Relaxed structures from a DFT study of S substituting for Cu at the Σ5 (310)[001] symmetric tilt grain boundary in θ-CuAl2

They can include metastable forms and reference structures, such as a clean host or a free molecule. Learned potentials proposed many of the starting structures, and made any amorphous part.

A periodic cell (Al112Cu55S), relaxed in r2SCAN with the first 28 atoms held:
168
Lattice="9.5995 0 0 -2.3999 9.4891 0 0 0 26.7024" pbc="T T T"
Cu 1.197 1.057 0
Cu 3.603 1.057 0
Cu 5.996 1.057 0
Cu 8.403 1.057 0
Al 0 3.394 0
Al 4.8 3.394 0
Al 2.4 5.23 0
Al 7.2 5.23 0
Al 0 6.384 0
Al 4.8 6.384 0
Al 2.4 8.301 0
Al 7.2 8.301 0
Al 0 8.804 1.514
Al 4.8 8.804 1.514
Al 2.4 2.554 1.641
Al 7.2 2.554 1.641
Cu -1.173 4.744 1.987
Cu 1.174 4.744 1.987
Cu 3.627 4.744 1.987
Cu 5.973 4.744 1.987
Cu -1.173 4.744 24.716
Cu 1.174 4.744 24.716
Cu 3.627 4.744 24.716
Cu 5.973 4.744 24.716
Al 2.4 2.554 25.062
Al 7.2 2.554 25.062
Al 0 8.804 25.188
Al 4.8 8.804 25.188
Al 0.002 0.726 2.24
Al 4.8 0.726 2.243
Al 2.403 6.947 2.269
Al 7.203 6.942 2.275
Al -0.011 3.108 3.506
Al 4.798 3.112 3.518
Al 0.001 6.3 3.609
Al 4.803 6.297 3.618
Cu -1.196 8.557 3.785
Cu 1.196 8.559 3.783
Cu 3.606 8.554 3.787
Cu 5.998 8.556 3.781
Al 2.401 1.301 4.069
Al 7.201 1.3 4.065
Al 2.394 4.489 4.212
Al 7.199 4.489 4.211
Al -0.002 0.587 5.45
Al 2.394 6.928 5.369
Al 7.195 6.921 5.369
Al 4.798 0.582 5.457
Cu 1.19 2.816 5.709
Cu 3.597 2.822 5.742
Cu 5.997 2.813 5.726
Cu 8.39 2.823 5.732
Al -0.024 5.073 5.978
Al 4.809 5.067 5.998
Al -0.003 8.263 6.039
Al 4.803 8.261 6.04
Al 2.382 4.457 7.243
Al 2.395 1.166 7.264
Al 7.197 1.168 7.269
Al 7.185 4.397 7.344
Cu -1.201 6.633 7.612
Cu 1.192 6.644 7.601
Cu 3.604 6.641 7.61
Cu 6.001 6.635 7.609
Al 2.398 8.86 7.874
Al 7.207 8.864 7.871
Al -0.012 2.536 7.952
Al 4.809 2.551 7.978
Al 0.042 4.967 9.143
Al 4.794 4.997 9.197
Al 0.003 8.148 9.274
Al 4.797 8.133 9.273
Cu 1.204 0.905 9.533
Cu 3.604 0.91 9.511
Cu 6.01 0.881 9.521
Cu 8.384 0.886 9.523
Al 2.358 3.173 9.549
Al 7.236 3.193 9.702
Al 2.422 6.337 9.816
Al 7.216 6.332 9.839
Al -0.057 2.489 11.031
Al 4.939 2.523 11.029
Al 7.156 8.721 11.071
Al 2.404 8.768 11.097
Cu -1.187 4.719 11.383
Cu 6.021 4.732 11.369
Cu 1.333 4.761 11.365
Al 2.377 0.6 11.74
Al 0.044 6.902 11.705
Al 4.746 6.877 11.706
Al 7.204 0.696 11.827
S 2.833 3.129 12.098
Al 4.532 4.539 13.198
Al 6.981 3.188 13.323
Al 7.189 6.116 13.312
Cu -1.224 8.427 13.313
Cu 3.602 8.433 13.348
Cu 1.193 8.471 13.337
Cu 5.993 8.454 13.333
Al -0.006 1.195 13.379
Al 4.864 1.152 13.383
Al 0.014 4.078 13.355
Al 2.304 6.2 13.444
Al 2.329 2.895 14.356
Al 7.195 0.719 14.865
Al 2.381 0.401 14.998
Al -0.072 6.961 15.009
Al 4.817 6.998 15.029
Cu 5.954 4.762 15.256
Cu 8.302 4.758 15.289
Cu 1.145 4.812 15.378
Cu 3.533 4.816 15.386
Al 4.771 2.582 15.625
Al 2.413 8.749 15.617
Al 7.134 8.756 15.617
Al -0.099 2.584 15.72
Al 2.344 6.411 16.905
Al 7.145 6.368 16.866
Al 7.121 3.238 16.971
Cu 5.954 0.961 17.141
Al 2.349 3.233 17.103
Cu 1.155 0.936 17.169
Cu 3.56 0.944 17.186
Cu 8.337 0.946 17.163
Al -0.033 8.189 17.447
Al 4.751 8.213 17.465
Al -0.069 5.015 17.583
Al 4.759 5.025 17.567
Al 4.766 2.581 18.744
Al -0.045 2.57 18.752
Al 2.355 8.91 18.833
Al 7.147 8.9 18.825
Cu -1.244 6.672 19.091
Cu 1.154 6.67 19.114
Cu 3.56 6.682 19.105
Cu 5.957 6.666 19.093
Al 2.365 1.206 19.432
Al 7.156 1.214 19.416
Al 7.164 4.423 19.358
Al 2.367 4.459 19.43
Al -0.046 5.089 20.715
Al 4.775 5.093 20.709
Al -0.026 8.297 20.663
Al 4.778 8.309 20.654
Cu 1.174 2.842 20.982
Cu 3.575 2.842 20.981
Cu 5.976 2.849 20.976
Cu 8.371 2.841 20.973
Al -0.019 0.603 21.244
Al 4.783 0.611 21.248
Al 2.373 6.945 21.338
Al 7.17 6.94 21.33
Al 2.389 4.505 22.496
Al 7.193 4.504 22.495
Al 2.38 1.312 22.63
Al 7.183 1.315 22.626
Cu -1.206 8.565 22.916
Cu 1.187 8.572 22.923
Cu 3.594 8.569 22.912
Cu 5.985 8.571 22.92
Al -0.004 6.309 23.093
Al 4.798 6.311 23.093
Al -0.015 3.12 23.189
Al 4.788 3.12 23.189
Al 7.195 6.948 24.432
Al 2.396 6.951 24.434
Al -0.001 0.734 24.46
Al 4.8 0.732 24.461

A periodic cell (Al112Cu55S), relaxed in r2SCAN with the first 28 atoms held:
168
Lattice="9.5995 0 0 -2.3999 9.4891 0 0 0 26.7024" pbc="T T T"
Cu 1.197 1.057 0
Cu 3.603 1.057 0
Cu 5.996 1.057 0
Cu 8.403 1.057 0
Al 0 3.394 0
Al 4.8 3.394 0
Al 2.4 5.23 0
Al 7.2 5.23 0
Al 0 6.384 0
Al 4.8 6.384 0
Al 2.4 8.301 0
Al 7.2 8.301 0
Al 0 8.804 1.514
Al 4.8 8.804 1.514
Al 2.4 2.554 1.641
Al 7.2 2.554 1.641
Cu -1.173 4.744 1.987
Cu 1.174 4.744 1.987
Cu 3.627 4.744 1.987
Cu 5.973 4.744 1.987
Cu -1.173 4.744 24.716
Cu 1.174 4.744 24.716
Cu 3.627 4.744 24.716
Cu 5.973 4.744 24.716
Al 2.4 2.554 25.062
Al 7.2 2.554 25.062
Al 0 8.804 25.188
Al 4.8 8.804 25.188
Al 0.002 0.728 2.237
Al 4.801 0.727 2.243
Al 2.398 6.943 2.269
Al 7.202 6.944 2.27
Al -0.002 3.112 3.501
Al 4.795 3.113 3.507
Al -0.002 6.298 3.617
Al 4.796 6.303 3.605
Cu -1.195 8.561 3.78
Cu 1.192 8.557 3.781
Cu 3.599 8.554 3.779
Cu 5.993 8.562 3.772
Al 2.401 1.304 4.062
Al 7.192 1.305 4.059
Al 2.398 4.5 4.209
Al 7.198 4.492 4.199
Al 7.194 6.933 5.35
Al -0.003 0.609 5.426
Al 4.793 0.592 5.439
Al 2.381 6.931 5.38
Cu 1.196 2.839 5.712
Cu 3.585 2.819 5.724
Cu 5.985 2.825 5.717
Cu 8.392 2.837 5.709
Al -0.013 5.08 6.006
Al 4.769 5.058 5.978
Al -0.015 8.284 6.04
Al 4.786 8.282 6.013
Al 2.372 1.206 7.289
Al 7.185 1.214 7.256
Al 2.381 4.404 7.333
Al 7.18 4.391 7.309
Cu 5.975 6.624 7.541
Cu 3.572 6.633 7.614
Cu -1.221 6.671 7.61
Cu 1.174 6.652 7.626
Al 7.226 8.925 7.81
Al -0.005 2.579 7.933
Al 2.276 8.901 7.861
Al 4.779 2.515 7.955
Al 4.712 8.356 8.903
Al 4.717 4.913 9.114
Al 0.071 4.97 9.151
Al -0.033 8.15 9.334
Cu 1.188 0.943 9.534
Cu 8.381 1.012 9.501
Cu 3.564 0.91 9.571
Cu 5.974 0.923 9.564
Al 2.385 3.187 9.748
Al 7.163 3.177 9.72
Al 7.239 6.023 9.663
Al 2.376 6.387 9.875
S 5.902 7.58 10.713
Al -0.014 2.542 11.104
Al 4.757 2.472 11.106
Al 2.385 8.748 11.168
Al -2.274 9.191 11.303
Cu 5.989 4.625 11.435
Cu 1.197 4.734 11.418
Cu 3.545 4.712 11.405
Cu 8.346 4.711 11.393
Al -0.071 6.945 11.776
Al 2.471 0.748 11.91
Al 7.092 0.807 11.895
Al 4.681 6.668 12.358
Al 4.763 1.172 13.448
Al 4.741 4.073 13.41
Al -0.061 4.239 13.395
Al 2.249 6.089 13.435
Cu -1.32 8.432 13.417
Cu 1.144 8.435 13.412
Cu 3.582 8.48 13.431
Al -0.137 1.167 13.466
Al 2.294 3.087 13.47
Al 7.162 3.092 13.527
Al 7.208 6.048 13.457
Al 2.333 0.64 14.921
Al 7.146 0.618 14.949
Al -0.089 6.943 15.03
Al 4.786 6.967 15.046
Cu 1.176 4.745 15.387
Cu 3.529 4.733 15.366
Cu 5.968 4.733 15.391
Cu 8.323 4.718 15.396
Al 2.352 8.739 15.649
Al 7.143 8.775 15.617
Al 4.768 2.53 15.71
Al -0.028 2.553 15.707
Al 2.373 6.358 16.902
Al 7.162 6.368 16.888
Al 2.369 3.182 17.013
Al 7.159 3.163 17.018
Cu 1.17 0.922 17.188
Cu 3.556 0.915 17.188
Cu 5.964 0.913 17.207
Cu 8.362 0.921 17.196
Al -0.039 8.176 17.462
Al 4.76 8.194 17.485
Al -0.037 4.981 17.609
Al 4.755 4.982 17.602
Al 4.782 2.546 18.766
Al -0.018 2.55 18.772
Al 7.166 8.884 18.845
Al 2.357 8.882 18.861
Cu 1.167 6.649 19.104
Cu 5.97 6.649 19.097
Cu -1.229 6.651 19.113
Cu 3.571 6.651 19.119
Al 2.371 1.19 19.441
Al 2.383 4.411 19.387
Al 7.181 4.405 19.383
Al 7.174 1.192 19.45
Al -0.019 5.068 20.721
Al 4.78 5.07 20.715
Al -0.017 8.278 20.671
Al 4.78 8.278 20.671
Cu 1.193 2.828 20.995
Cu 3.588 2.822 20.988
Cu 5.987 2.83 20.995
Cu 8.387 2.825 20.992
Al -0.005 0.594 21.257
Al 4.792 0.592 21.268
Al 2.377 6.93 21.344
Al 7.181 6.93 21.339
Al 2.393 4.493 22.498
Al 7.196 4.496 22.496
Al 2.39 1.297 22.639
Al 7.193 1.3 22.639
Cu -1.201 8.555 22.922
Cu 1.19 8.558 22.928
Cu 3.599 8.556 22.927
Cu 5.99 8.558 22.922
Al -0.001 6.301 23.091
Al 4.798 6.302 23.09
Al -0.005 3.112 23.199
Al 4.796 3.112 23.201
Al 2.397 6.943 24.436
Al 7.196 6.944 24.434
Al 0.001 0.722 24.462
Al 4.798 0.724 24.462

A periodic cell (Al112Cu55S), relaxed in r2SCAN with the first 28 atoms held:
168
Lattice="9.5995 0 0 -2.3999 9.4891 0 0 0 26.7024" pbc="T T T"
Cu 1.197 1.057 0
Cu 3.603 1.057 0
Cu 5.996 1.057 0
Cu 8.403 1.057 0
Al 0 3.394 0
Al 4.8 3.394 0
Al 2.4 5.23 0
Al 7.2 5.23 0
Al 0 6.384 0
Al 4.8 6.384 0
Al 2.4 8.301 0
Al 7.2 8.301 0
Al 0 8.804 1.514
Al 4.8 8.804 1.514
Al 2.4 2.554 1.641
Al 7.2 2.554 1.641
Cu -1.173 4.744 1.987
Cu 1.174 4.744 1.987
Cu 3.627 4.744 1.987
Cu 5.973 4.744 1.987
Cu -1.173 4.744 24.716
Cu 1.174 4.744 24.716
Cu 3.627 4.744 24.716
Cu 5.973 4.744 24.716
Al 2.4 2.554 25.062
Al 7.2 2.554 25.062
Al 0 8.804 25.188
Al 4.8 8.804 25.188
Al 0.003 0.729 2.24
Al 4.799 0.737 2.243
Al 2.404 6.948 2.269
Al 7.198 6.947 2.269
Al -0.002 3.115 3.507
Al 4.803 3.119 3.52
Al -0.003 6.309 3.599
Al 4.8 6.303 3.619
Cu -1.195 8.564 3.782
Cu 1.197 8.569 3.777
Cu 3.607 8.565 3.784
Cu 5.997 8.564 3.779
Al 2.411 1.308 4.071
Al 7.205 1.31 4.07
Al 2.402 4.496 4.213
Al 7.205 4.495 4.212
Al 2.407 6.939 5.352
Al 7.196 6.936 5.363
Al 0.002 0.594 5.451
Al 4.804 0.597 5.454
Cu 1.201 2.824 5.708
Cu 3.603 2.833 5.739
Cu 6.009 2.827 5.731
Cu 8.404 2.829 5.735
Al -0.006 5.075 5.971
Al 4.811 5.075 5.999
Al -0.002 8.298 6.025
Al 4.811 8.289 6.044
Al 2.41 1.208 7.294
Al 7.214 1.194 7.294
Al 2.392 4.436 7.302
Al 7.198 4.412 7.347
Cu 1.199 6.682 7.542
Cu 3.617 6.641 7.61
Cu -1.192 6.656 7.587
Cu 6.015 6.66 7.598
Al 2.42 8.897 7.867
Al 7.203 8.884 7.87
Al 0.009 2.547 7.959
Al 4.822 2.545 7.965
Al 0.025 4.996 9.067
Al 4.848 4.989 9.158
Al 0.004 8.187 9.224
Al 4.789 8.168 9.258
Cu 1.204 0.891 9.528
Cu 6.02 0.915 9.548
Cu 3.604 0.922 9.558
Cu 8.405 0.917 9.562
Al 2.397 3.145 9.642
Al 7.267 3.188 9.721
Al 2.37 6.449 9.747
Al 7.211 6.358 9.827
Al 4.84 2.578 10.959
Al 0.053 2.524 11.073
Al 2.366 8.791 11.121
Al 7.198 8.763 11.088
Cu 1.248 4.728 11.205
Cu 6.073 4.701 11.376
Cu -1.161 4.755 11.353
Al 4.897 6.981 11.628
Al -0.069 6.988 11.686
Al 7.169 0.739 11.845
Al 2.341 0.764 11.844
S 3.12 5.466 12.125
Al 7.208 3.176 13.328
Al 4.636 4.041 13.254
Al 0.068 4.23 13.328
Al 7.123 6.098 13.322
Cu 1.129 8.492 13.342
Cu 5.936 8.45 13.345
Al -0.038 1.196 13.378
Al 4.689 1.242 13.351
Cu -1.286 8.433 13.351
Cu 3.563 8.555 13.386
Al 2.29 2.889 13.976
Al 2.311 6.451 14.023
Al 7.15 0.744 14.888
Al 2.333 0.474 15.008
Al -0.182 6.937 15.017
Al 4.821 6.975 15.062
Cu 5.947 4.725 15.252
Cu 8.295 4.707 15.293
Cu 1.147 4.745 15.4
Cu 3.546 4.725 15.395
Al 7.098 8.75 15.63
Al 2.379 8.792 15.64
Al -0.073 2.531 15.675
Al 4.738 2.525 15.675
Al 7.143 6.337 16.866
Al 2.361 6.381 16.909
Al 2.341 3.154 17.018
Al 7.128 3.202 16.968
Cu 1.142 0.898 17.205
Cu 3.547 0.902 17.213
Cu 5.956 0.934 17.176
Cu 8.34 0.93 17.176
Al -0.05 8.161 17.461
Al 4.754 8.188 17.467
Al -0.075 4.984 17.582
Al 4.767 4.984 17.578
Al -0.042 2.549 18.754
Al 4.766 2.552 18.759
Al 7.147 8.871 18.844
Al 2.356 8.877 18.853
Cu -1.24 6.644 19.105
Cu 1.158 6.635 19.107
Cu 3.563 6.648 19.108
Cu 5.961 6.641 19.093
Al 2.362 1.182 19.448
Al 7.164 1.192 19.434
Al 2.372 4.405 19.376
Al 7.17 4.401 19.362
Al -0.038 5.067 20.716
Al 4.771 5.07 20.708
Al -0.024 8.266 20.669
Al 4.778 8.28 20.661
Cu 1.178 2.828 20.985
Cu 3.575 2.822 20.984
Cu 5.979 2.834 20.984
Cu 8.376 2.824 20.981
Al -0.018 0.589 21.25
Al 4.79 0.595 21.254
Al 2.378 6.932 21.338
Al 7.171 6.928 21.332
Al 2.391 4.494 22.494
Al 7.191 4.494 22.493
Al 2.384 1.298 22.635
Al 7.186 1.302 22.632
Cu -1.204 8.555 22.921
Cu 1.188 8.559 22.924
Cu 3.597 8.558 22.92
Cu 5.988 8.559 22.922
Al -0.003 6.302 23.091
Al 4.797 6.301 23.087
Al -0.012 3.115 23.194
Al 4.791 3.115 23.195
Al 2.398 6.944 24.433
Al 7.196 6.944 24.434
Al -0.001 0.725 24.461
Al 4.799 0.722 24.461

A slab (Al112Cu55S), relaxed in r2SCAN with the first 28 atoms held:
168
Lattice="9.5995 0 0 -2.3999 9.4891 0 0 0 38.23" pbc="T T F"
Cu -1.171 4.779 16.171
Cu 1.175 4.779 16.171
Cu 3.628 4.779 16.171
Cu 5.974 4.779 16.171
Al 2.402 2.585 16.505
Al 7.201 2.585 16.505
Al 0.002 8.845 16.641
Al 4.801 8.845 16.641
Al 0.002 6.408 18.136
Al 4.801 6.408 18.136
Cu 1.198 1.093 18.152
Cu 3.605 1.093 18.152
Cu 5.998 1.093 18.152
Cu 8.405 1.093 18.152
Al 0.002 3.423 18.158
Al 4.801 3.423 18.158
Al 2.402 5.254 18.166
Al 7.201 5.254 18.166
Al 2.402 8.339 18.163
Al 7.201 8.339 18.163
Al 0.002 8.835 19.67
Al 4.801 8.835 19.67
Al 2.402 2.576 19.808
Al 7.201 2.576 19.808
Cu -1.171 4.767 20.154
Cu 1.176 4.767 20.154
Cu 3.628 4.767 20.154
Cu 5.975 4.767 20.154
Al 2.419 0.095 6.526
Al 7.204 0.132 6.533
Al 0.031 6.899 6.61
Al 4.845 6.907 6.643
Cu 1.192 4.737 6.836
Cu 5.931 4.762 6.806
Cu 8.397 4.751 6.778
Al 0.016 2.622 7.194
Al 4.784 2.684 7.243
Al 2.425 8.697 7.166
Al 7.203 8.761 7.152
Al 7.197 3.223 8.339
Al 2.415 6.268 8.319
Al 7.203 6.334 8.293
Al 2.406 3.246 8.367
Cu 1.21 0.963 8.633
Cu 3.6 0.982 8.6
Cu 6.009 0.962 8.628
Cu 8.403 0.999 8.633
Al -0.004 5.062 9.039
Al 4.78 5.067 8.977
Al 0.003 8.238 8.982
Al 4.819 8.263 9.007
Al 0.016 2.61 10.168
Al 4.809 2.6 10.155
Al 2.406 8.919 10.271
Al 7.207 8.93 10.282
Cu 6.011 6.691 10.549
Cu -1.2 6.698 10.565
Cu 1.206 6.7 10.562
Cu 3.607 6.688 10.555
Al 7.216 4.448 10.753
Al 2.4 4.459 10.78
Al 2.409 1.231 10.869
Al 7.215 1.221 10.877
Al 4.809 5.121 12.138
Al 0.008 8.327 12.118
Al 4.81 8.319 12.118
Al 0 5.126 12.155
Cu 1.207 2.881 12.409
Cu 3.606 2.881 12.393
Cu 6.01 2.881 12.386
Cu 8.407 2.88 12.406
Al 0.006 0.636 12.695
Al 4.805 0.632 12.678
Al 2.406 6.977 12.783
Al 7.208 6.977 12.784
Al 2.399 4.536 13.942
Al 7.2 4.534 13.943
Al 2.408 1.35 14.064
Al 7.203 1.35 14.066
Cu -1.193 8.601 14.37
Cu 1.202 8.603 14.37
Cu 3.607 8.602 14.368
Cu 6.001 8.598 14.372
Al 0.002 6.34 14.544
Al 4.801 6.337 14.536
Al 0.003 3.153 14.632
Al 4.807 3.157 14.62
Al -0.001 0.769 15.911
Al 4.801 0.774 15.907
Al 2.402 6.986 15.895
Al 7.2 6.983 15.896
Al 0.004 0.752 20.406
Al 4.802 0.752 20.409
Al 2.401 6.974 20.432
Al 7.201 6.973 20.436
Al 0.005 3.142 21.682
Al 4.801 3.141 21.682
Al 0.005 6.32 21.79
Al 4.8 6.323 21.786
Cu -1.195 8.585 21.956
Cu 1.198 8.582 21.957
Cu 3.606 8.584 21.957
Cu 5.998 8.585 21.953
Al 2.398 1.328 22.245
Al 7.196 1.329 22.247
Al 2.398 4.528 22.382
Al 7.197 4.529 22.382
Al 0 0.615 23.639
Al 4.8 0.614 23.638
Al 2.408 6.952 23.559
Al 7.208 6.958 23.557
Cu 1.199 2.855 23.899
Cu 3.596 2.858 23.896
Cu 6 2.858 23.903
Cu 8.397 2.86 23.895
Al 0.004 5.105 24.178
Al 4.798 5.107 24.173
Al 0.003 8.296 24.215
Al 4.799 8.31 24.217
Al 2.399 1.212 25.444
Al 7.199 1.222 25.457
Al 2.4 4.429 25.522
Al 7.201 4.433 25.529
Cu -1.189 6.678 25.798
Cu 1.203 6.668 25.817
Cu 3.602 6.683 25.797
Cu 6.003 6.682 25.79
Al 0.002 2.598 26.137
Al 4.795 2.589 26.134
Al 2.393 8.918 26.062
Al 7.212 8.919 26.067
Al 0.005 5.02 27.348
Al 4.797 5.019 27.305
Al 4.812 8.239 27.417
Al 0.006 8.208 27.483
Cu 1.218 0.981 27.712
Cu 3.593 0.967 27.687
Cu 6 0.975 27.722
Cu 8.396 0.975 27.687
Al 2.394 3.219 27.924
Al 7.193 3.207 27.924
Al 2.404 6.365 28.049
Al 7.213 6.389 28.03
Al 2.419 8.803 29.197
Al 7.208 8.828 29.198
Al -0.025 2.525 29.253
Al 4.78 2.527 29.309
Cu 5.995 4.759 29.5
Cu 1.215 4.721 29.642
Cu 3.608 4.749 29.554
Cu -1.186 4.759 29.57
Al 4.824 7.027 29.792
Al 0.013 6.939 29.913
Al 2.443 0.662 29.987
Al 7.187 0.681 29.998
Al 7.133 3.182 31.07
Al 2.463 6.351 31.122
Al 2.485 3.086 31.16
Al 7.161 6.264 31.201
Cu -1.203 8.467 31.411
Cu 1.231 8.488 31.423
Cu 3.6 8.544 31.44
Cu 6.02 8.498 31.41
Al 0.033 1.162 31.625
Al 4.76 1.233 31.681
Al -0.02 3.868 31.703
Al 4.846 4.797 31.76
S 3.929 3.022 33.001

A slab (Al112Cu55S), relaxed in r2SCAN with the first 28 atoms held:
168
Lattice="9.5995 0 0 -2.3999 9.4891 0 0 0 38.23" pbc="T T F"
Cu -1.171 4.779 16.171
Cu 1.175 4.779 16.171
Cu 3.628 4.779 16.171
Cu 5.974 4.779 16.171
Al 2.402 2.585 16.505
Al 7.201 2.585 16.505
Al 0.002 8.845 16.641
Al 4.801 8.845 16.641
Al 0.002 6.408 18.136
Al 4.801 6.408 18.136
Cu 1.198 1.093 18.152
Cu 3.605 1.093 18.152
Cu 5.998 1.093 18.152
Cu 8.405 1.093 18.152
Al 0.002 3.423 18.158
Al 4.801 3.423 18.158
Al 2.402 5.254 18.166
Al 7.201 5.254 18.166
Al 2.402 8.339 18.163
Al 7.201 8.339 18.163
Al 0.002 8.835 19.67
Al 4.801 8.835 19.67
Al 2.402 2.576 19.808
Al 7.201 2.576 19.808
Cu -1.171 4.767 20.154
Cu 1.176 4.767 20.154
Cu 3.628 4.767 20.154
Cu 5.975 4.767 20.154
S 0.798 3.427 5.795
Al 7.225 0.058 6.489
Al 2.332 0.065 6.552
Al -0.173 1.61 6.601
Al 5.072 6.849 6.599
Cu 6.174 4.632 6.744
Cu -0.858 4.621 6.827
Cu 3.758 4.793 6.822
Al 0.116 6.881 6.795
Al 2.377 8.74 7.163
Al 4.79 2.678 7.3
Al 7.235 8.534 7.36
Al 2.069 3.266 7.843
Al 7.327 3.135 8.325
Al 7.333 6.102 8.308
Al 2.471 6.283 8.276
Cu 3.55 1.026 8.591
Cu 5.984 0.951 8.61
Cu 8.382 0.918 8.705
Cu 1.172 0.996 8.67
Al 4.887 5.032 9.03
Al 4.785 8.223 8.989
Al 0.124 5.087 9.088
Al 0.004 8.325 9.105
Al -0.008 2.609 10.14
Al 4.804 2.584 10.177
Al 2.42 8.939 10.279
Al 7.196 8.922 10.354
Cu -1.175 6.677 10.563
Cu 1.252 6.721 10.568
Cu 3.629 6.666 10.55
Cu 6.035 6.684 10.555
Al 2.429 4.417 10.686
Al 7.228 4.421 10.75
Al 2.39 1.209 10.886
Al 7.183 1.221 10.897
Al 0.03 5.121 12.141
Al 0.013 8.316 12.135
Al 4.808 8.309 12.126
Al 4.81 5.127 12.155
Cu 1.201 2.888 12.371
Cu 3.59 2.888 12.386
Cu 5.997 2.892 12.392
Cu 8.398 2.886 12.409
Al -0.003 0.649 12.716
Al 4.797 0.64 12.686
Al 2.421 6.961 12.793
Al 7.216 6.98 12.79
Al 2.398 4.531 13.941
Al 7.197 4.538 13.94
Al 2.398 1.356 14.058
Al 7.19 1.351 14.065
Cu -1.196 8.604 14.378
Cu 1.199 8.604 14.373
Cu 3.601 8.601 14.369
Cu 5.997 8.605 14.38
Al 0.001 6.339 14.536
Al 4.8 6.342 14.543
Al 0.005 3.162 14.619
Al 4.8 3.156 14.623
Al 0 0.777 15.912
Al 4.8 0.774 15.908
Al 2.398 6.985 15.896
Al 7.2 6.984 15.896
Al 0.002 0.748 20.408
Al 4.802 0.749 20.407
Al 2.401 6.972 20.436
Al 7.2 6.972 20.434
Al 0.005 3.139 21.677
Al 4.805 3.14 21.677
Al 0.003 6.32 21.792
Al 4.802 6.321 21.792
Cu -1.193 8.58 21.955
Cu 1.199 8.581 21.956
Cu 3.607 8.581 21.955
Cu 5.999 8.58 21.957
Al 2.403 1.327 22.244
Al 7.204 1.327 22.244
Al 2.4 4.53 22.381
Al 7.2 4.531 22.381
Al 0.005 0.617 23.63
Al 4.806 0.616 23.631
Al 2.409 6.955 23.565
Al 7.209 6.955 23.565
Cu 1.207 2.86 23.895
Cu 3.604 2.863 23.893
Cu 6.006 2.859 23.895
Cu 8.403 2.863 23.892
Al 0.007 5.108 24.183
Al 4.806 5.107 24.184
Al 0.005 8.298 24.217
Al 4.804 8.299 24.218
Al 2.41 1.219 25.433
Al 7.21 1.219 25.433
Al 2.407 4.425 25.535
Al 7.207 4.425 25.535
Cu -1.189 6.675 25.813
Cu 1.209 6.675 25.81
Cu 3.611 6.675 25.813
Cu 6.009 6.675 25.81
Al 0.008 2.602 26.122
Al 4.808 2.603 26.123
Al 2.41 8.914 26.051
Al 7.21 8.914 26.05
Al 0.012 5.012 27.338
Al 4.811 5.013 27.339
Al 0.013 8.229 27.451
Al 4.813 8.23 27.451
Cu 1.216 0.978 27.672
Cu 3.607 0.978 27.67
Cu 6.016 0.977 27.673
Cu 8.408 0.978 27.67
Al 2.409 3.212 27.944
Al 7.208 3.211 27.944
Al 2.408 6.377 28.047
Al 7.208 6.377 28.047
Al 0.008 2.527 29.245
Al 4.808 2.526 29.246
Al 2.414 8.836 29.191
Al 7.215 8.836 29.191
Cu -1.186 4.748 29.588
Cu 1.205 4.748 29.587
Cu 3.614 4.748 29.589
Cu 6.004 4.748 29.588
Al 2.412 0.631 29.932
Al 7.211 0.631 29.932
Al 0.008 6.982 29.865
Al 4.807 6.982 29.865
Al 2.408 6.386 31.032
Al 7.208 6.386 31.031
Al 2.413 3.052 31.09
Al 7.213 3.052 31.088
Cu -1.2 8.52 31.421
Cu 1.22 8.519 31.42
Cu 3.599 8.52 31.421
Cu 6.02 8.519 31.419
Al 0.009 1.197 31.629
Al 4.807 1.198 31.631
Al 0.014 3.915 31.703
Al 4.814 3.915 31.704
